Relaxed structures: NaYTl2Cl6

Films of NaYTl2Cl6 with (11-20) faces were cut to different thicknesses. Each has the bulk's composition, and bare surfaces. Indices refer to the conventional cell of the ordered crystal (R-3). The in-plane lattice was held at the bulk's, and all atoms relaxed.

NaYTl2Cl6 (R-3), relaxed in PBEsol:
{"group": "R-3", "cell": {"a": 7.505, "c": 17.749}, "sites": [["Cl", "18f", 0.0219, 0.4304, 0.2533], ["Na", "3a", 0, 0, 0], ["Tl", "6c", 0, 0, 0.2714], ["Y", "3b", 0, 0, 0.5]]}

NaYTl2Cl6 (R-3), relaxed in r2SCAN:
{"group": "R-3", "cell": {"a": 7.538, "c": 17.813}, "sites": [["Cl", "18f", 0.016, 0.4331, 0.252], ["Na", "3a", 0, 0, 0], ["Tl", "6c", 0, 0, 0.2614], ["Y", "3b", 0, 0, 0.5]]}

The (11-20) surface of NaYTl2Cl6 (R-3), 3.8 Å film, relaxed in HSE06:
10
Lattice="7.479 0.0366 0 -0.2984 10.6596 0 0 0 16.3944" pbc="T T F"
Cl 1.268 5.591 7.013
Cl 5.658 10.261 7.07
Cl 3.85 2.49 7.53
Tl 7.307 3.143 7.715
Y 3.739 0.018 8.197
Na 3.59 5.348 8.197
Tl -0.127 7.553 8.679
Cl 3.33 8.206 8.864
Cl 1.523 0.435 9.324
Cl 5.913 5.105 9.382

The (11-20) surface of NaYTl2Cl6 (R-3), 3.8 Å film, relaxed in PBEsol:
10
Lattice="7.3336 -0.001 0 -0.3454 10.4876 0 0 0 16.3944" pbc="T T F"
Cl 1.189 5.454 6.972
Cl 5.54 10.034 7.117
Cl 3.848 2.459 7.549
Tl 7.109 3.035 7.801
Y 3.667 -0.001 8.197
Na 3.494 5.243 8.197
Tl -0.12 7.452 8.594
Cl 3.14 8.027 8.845
Cl 1.448 0.453 9.277
Cl 5.799 5.032 9.423

The (11-20) surface of NaYTl2Cl6 (R-3), 3.8 Å film, relaxed in r2SCAN:
10
Lattice="7.3631 -0.0026 0 -0.349 10.5312 0 0 0 16.3944" pbc="T T F"
Cl 1.196 5.563 6.984
Cl 5.557 10.146 7.059
Cl 3.73 2.474 7.504
Tl 7.196 3.042 7.703
Y 3.682 -0.001 8.197
Na 3.507 5.264 8.197
Tl -0.181 7.486 8.692
Cl 3.284 8.055 8.89
Cl 1.457 0.383 9.335
Cl 5.818 4.966 9.411

The (11-20) surface of NaYTl2Cl6 (R-3), 7.5 Å film, relaxed in HSE06:
20
Lattice="7.479 0.0366 0 -0.2984 10.6596 0 0 0 20.1466" pbc="T T F"
Cl 5.213 10.241 6.571
Cl 1.186 5.31 7.034
Tl 7.159 2.852 7.252
Cl 3.977 2.587 7.952
Tl -0.061 7.812 8.024
Y 3.9 0.035 8.445
Na 3.22 5.192 8.73
Cl 1.322 0.344 8.771
Cl 3.154 8.121 8.826
Cl 5.906 5.228 9.489
Cl 5.163 0.157 10.658
Cl 0.138 7.886 11.32
Na 0.37 0.156 11.417
Cl 2.268 5.004 11.376
Y 7.169 5.35 11.701
Tl 3.353 8.196 12.123
Cl 7.092 2.798 12.195
Tl 3.91 2.533 12.895
Cl 2.404 0.039 13.113
Cl 5.558 5.803 13.576

The (11-20) surface of NaYTl2Cl6 (R-3), 7.5 Å film, relaxed in PBEsol:
20
Lattice="7.3336 -0.001 0 -0.3454 10.4876 0 0 0 20.1466" pbc="T T F"
Cl 5.216 10.066 6.672
Cl 1.006 5.264 7.042
Tl 6.982 2.743 7.465
Cl 3.833 2.544 7.831
Tl -0.137 7.717 8.164
Y 3.845 0.033 8.437
Na 3.084 5.104 8.648
Cl 3.049 7.963 8.799
Cl 1.292 0.314 8.857
Cl 5.736 5.027 9.519
Cl 5.091 0.215 10.627
Cl 2.202 4.93 11.289
Cl 0.1 7.768 11.348
Na 0.41 0.139 11.499
Y 6.982 5.21 11.71
Tl 3.286 8.013 11.983
Cl 6.995 2.698 12.315
Tl 3.846 2.499 12.682
Cl 2.143 10.467 13.105
Cl 5.266 5.664 13.474

The (11-20) surface of NaYTl2Cl6 (R-3), 7.5 Å film, relaxed in r2SCAN:
20
Lattice="7.3631 -0.0026 0 -0.349 10.5312 0 0 0 20.1466" pbc="T T F"
Cl 5.223 10.163 6.562
Cl 0.937 5.345 7.056
Tl 7.026 2.758 7.491
Cl 3.714 2.576 7.692
Tl 7.05 7.772 8.185
Y 3.85 0.062 8.361
Na 3.089 5.155 8.575
Cl 3.181 7.998 8.751
Cl 1.301 0.262 8.936
Cl 5.687 4.915 9.634
Cl 5.183 0.346 10.512
Cl 2.206 5.002 11.211
Cl -0.023 7.798 11.396
Na 0.418 0.11 11.572
Y 7.02 5.199 11.785
Tl 3.471 8.021 11.962
Cl 7.157 2.686 12.455
Tl 3.844 2.504 12.656
Cl 2.221 10.451 13.091
Cl 5.298 5.63 13.585

The (11-20) surface of NaYTl2Cl6 (R-3), 11.3 Å film, relaxed in HSE06:
30
Lattice="7.479 0.0366 0 -0.2984 10.6596 0 0 0 23.8989" pbc="T T F"
Cl 0.994 5.466 6.791
Cl 5.567 10.527 6.819
Cl 3.498 2.551 7.63
Tl 0.112 2.946 7.91
Na 3.323 5.299 8.104
Tl -0.138 7.866 8.12
Y 3.888 0.105 8.389
Cl 3.273 8.144 8.374
Cl 1.455 0.177 9.366
Cl 5.797 5.137 9.794
Cl 2.03 4.935 10.528
Cl 5.059 0.234 10.632
Cl 0.049 7.905 11.476
Tl 3.301 7.801 11.621
Na 0 0 11.949
Y -0.149 5.33 11.949
Tl 3.879 2.895 12.278
Cl 7.132 2.791 12.423
Cl 2.122 10.462 13.267
Cl 5.151 5.761 13.371
Cl 1.384 5.559 14.105
Cl 5.726 10.519 14.533
Cl 3.907 2.553 15.525
Y 3.293 10.591 15.51
Tl 7.319 2.83 15.779
Na 3.858 5.398 15.795
Tl 7.069 7.751 15.989
Cl 3.683 8.146 16.269
Cl 1.614 0.169 17.08
Cl 6.186 5.23 17.108

The (11-20) surface of NaYTl2Cl6 (R-3), 11.3 Å film, relaxed in PBEsol:
30
Lattice="7.3336 -0.001 0 -0.3454 10.4876 0 0 0 23.8989" pbc="T T F"
Cl 0.892 5.358 6.899
Cl 5.489 10.323 6.987
Cl 3.35 2.472 7.66
Na 3.269 5.19 8.093
Tl 0.163 2.892 8.163
Tl -0.163 7.737 8.254
Y 3.812 0.078 8.47
Cl 3.138 7.962 8.469
Cl 1.386 0.125 9.435
Cl 5.602 4.989 9.848
Cl 1.96 4.799 10.507
Cl 4.921 0.237 10.72
Cl 0.028 7.79 11.452
Tl 3.183 7.622 11.619
Na 0 0 11.949
Y -0.173 5.244 11.949
Tl 3.806 2.865 12.28
Cl 6.96 2.697 12.447
Cl 2.068 10.25 13.179
Cl 5.028 5.688 13.392
Cl 1.386 5.498 14.05
Cl 5.602 10.361 14.464
Cl 3.85 2.525 15.43
Y 3.176 10.409 15.429
Tl 7.151 2.749 15.644
Tl 6.825 7.594 15.736
Na 3.719 5.296 15.806
Cl 3.638 8.015 16.239
Cl 1.499 0.163 16.912
Cl 6.096 5.129 17

The (11-20) surface of NaYTl2Cl6 (R-3), 11.3 Å film, relaxed in r2SCAN:
30
Lattice="7.3631 -0.0026 0 -0.349 10.5312 0 0 0 23.8989" pbc="T T F"
Cl 0.857 5.383 6.842
Cl 5.531 10.413 6.898
Cl 3.423 2.531 7.649
Na 3.242 5.239 8.046
Tl 0.066 2.904 8.127
Tl -0.22 7.757 8.242
Y 3.841 0.093 8.402
Cl 3.185 8.003 8.393
Cl 1.433 0.161 9.459
Cl 5.596 5.096 9.83
Cl 1.958 4.873 10.463
Cl 4.982 0.207 10.66
Cl 0.013 7.841 11.532
Tl 3.287 7.696 11.621
Na 0 0 11.949
Y -0.175 5.266 11.949
Tl 3.727 2.832 12.278
Cl 7.001 2.687 12.367
Cl 2.032 10.321 13.239
Cl 5.056 5.655 13.436
Cl 1.418 5.432 14.068
Cl 5.582 10.368 14.44
Cl 3.83 2.526 15.506
Y 3.173 10.436 15.497
Tl 7.234 2.771 15.657
Tl 6.948 7.624 15.772
Na 3.772 5.289 15.853
Cl 3.592 7.997 16.25
Cl 1.483 0.116 17
Cl 6.157 5.145 17.057

The (11-20) surface of NaYTl2Cl6 (R-3), 15.0 Å film, relaxed in HSE06:
40
Lattice="7.479 0.0366 0 -0.2984 10.6596 0 0 0 27.6511" pbc="T T F"
Cl 1.042 5.406 6.767
Cl 5.65 10.504 6.85
Cl 3.531 2.503 7.665
Tl 0.155 2.9 7.907
Tl -0.076 7.788 8.113
Na 3.33 5.27 8.155
Cl 3.261 8.119 8.34
Y 3.951 0.056 8.4
Cl 1.546 0.167 9.467
Cl 5.779 5.115 9.695
Cl 1.947 4.984 10.549
Cl 5.119 0.137 10.645
Cl -0.041 7.898 11.513
Tl 3.223 7.918 11.725
Y 7.196 5.359 11.916
Na -0.17 10.645 11.913
Tl 3.766 2.783 12.132
Cl 7.091 2.754 12.34
Cl 4.959 5.654 13.271
Cl 2.143 10.484 13.517
Cl 1.149 5.523 14.134
Cl 5.812 10.39 14.38
Cl 3.979 2.631 15.311
Tl 7.304 2.602 15.519
Y 3.874 0.026 15.735
Na 3.462 5.362 15.738
Tl 0.069 8.089 15.926
Cl 3.332 8.11 16.138
Cl 5.95 5.247 17.006
Cl 1.643 0.364 17.102
Cl 5.291 0.27 17.956
Cl 2.044 5.181 18.184
Y 7.118 5.329 19.251
Cl 0.031 7.889 19.311
Na 0.26 0.078 19.496
Tl 3.368 8.22 19.538
Tl 3.435 2.448 19.744
Cl 0.06 2.845 19.986
Cl 5.121 5.54 20.801
Cl 2.25 10.602 20.885

The (11-20) surface of NaYTl2Cl6 (R-3), 15.0 Å film, relaxed in PBEsol:
40
Lattice="7.3336 -0.001 0 -0.3454 10.4876 0 0 0 27.6511" pbc="T T F"
Cl 0.916 5.288 6.898
Cl 5.605 10.316 7.091
Cl 3.406 2.428 7.766
Tl 0.205 2.861 8.235
Na 3.253 5.164 8.152
Tl -0.103 7.667 8.277
Cl 3.142 7.937 8.446
Y 3.893 0.028 8.534
Cl 1.497 0.095 9.58
Cl 5.565 4.931 9.766
Cl 1.83 4.836 10.552
Cl 4.973 0.093 10.805
Cl -0.122 7.776 11.486
Tl 3.044 7.759 11.699
Y 6.981 5.232 11.951
Na -0.207 10.48 11.974
Tl 3.681 2.747 12.114
Cl 6.886 2.659 12.437
Cl 4.731 5.552 13.236
Cl 2.077 10.222 13.521
Cl 1.072 5.509 14.13
Cl 5.751 10.178 14.415
Cl 3.942 2.583 15.214
Tl 7.147 2.495 15.537
Y 3.847 0.01 15.7
Na 3.356 5.251 15.677
Tl 0.105 7.972 15.952
Cl 3.271 7.954 16.165
Cl 5.855 5.15 16.846
Cl 1.664 0.408 17.099
Cl 5.263 0.312 17.885
Cl 1.997 5.148 18.071
Y 6.934 5.215 19.118
Cl 0.007 7.794 19.206
Tl 3.289 2.382 19.416
Tl 3.252 8.064 19.374
Na 0.241 0.079 19.499
Cl 0.089 2.815 19.885
Cl 4.877 5.414 20.56
Cl 2.233 10.443 20.754

The (11-20) surface of NaYTl2Cl6 (R-3), 15.0 Å film, relaxed in r2SCAN:
40
Lattice="7.3631 -0.0026 0 -0.349 10.5312 0 0 0 27.6511" pbc="T T F"
Cl 0.86 5.335 6.854
Cl 5.639 10.418 6.932
Cl 3.466 2.507 7.699
Na 3.216 5.221 8.109
Tl 0.091 2.885 8.192
Tl -0.173 7.71 8.264
Cl 3.194 7.998 8.343
Y 3.925 0.064 8.408
Cl 1.562 0.159 9.58
Cl 5.555 5.071 9.759
Cl 1.848 4.941 10.522
Cl 5.084 0.136 10.661
Cl -0.1 7.843 11.588
Tl 3.173 7.837 11.686
Na 0.144 0.006 11.949
Y 7.016 5.268 11.958
Tl 3.609 2.706 12.103
Cl 6.959 2.668 12.362
Cl 4.777 5.562 13.297
Cl 2.081 10.36 13.475
Cl 1.077 5.436 14.176
Cl 5.744 10.231 14.354
Cl 3.912 2.594 15.289
Tl 7.261 2.556 15.548
Na 3.363 5.258 15.702
Y 3.505 10.525 15.693
Tl -0.015 7.959 15.965
Cl 3.258 7.952 16.063
Cl 5.786 5.126 16.991
Cl 1.659 0.323 17.129
Cl 5.316 0.191 17.892
Cl 1.945 5.105 18.071
Y 6.946 5.197 19.243
Cl -0.036 7.797 19.308
Tl 3.331 8.085 19.387
Na 0.291 0.043 19.542
Tl 3.416 2.379 19.459
Cl 0.041 2.757 19.952
Cl 4.883 5.374 20.719
Cl 2.298 10.461 20.798
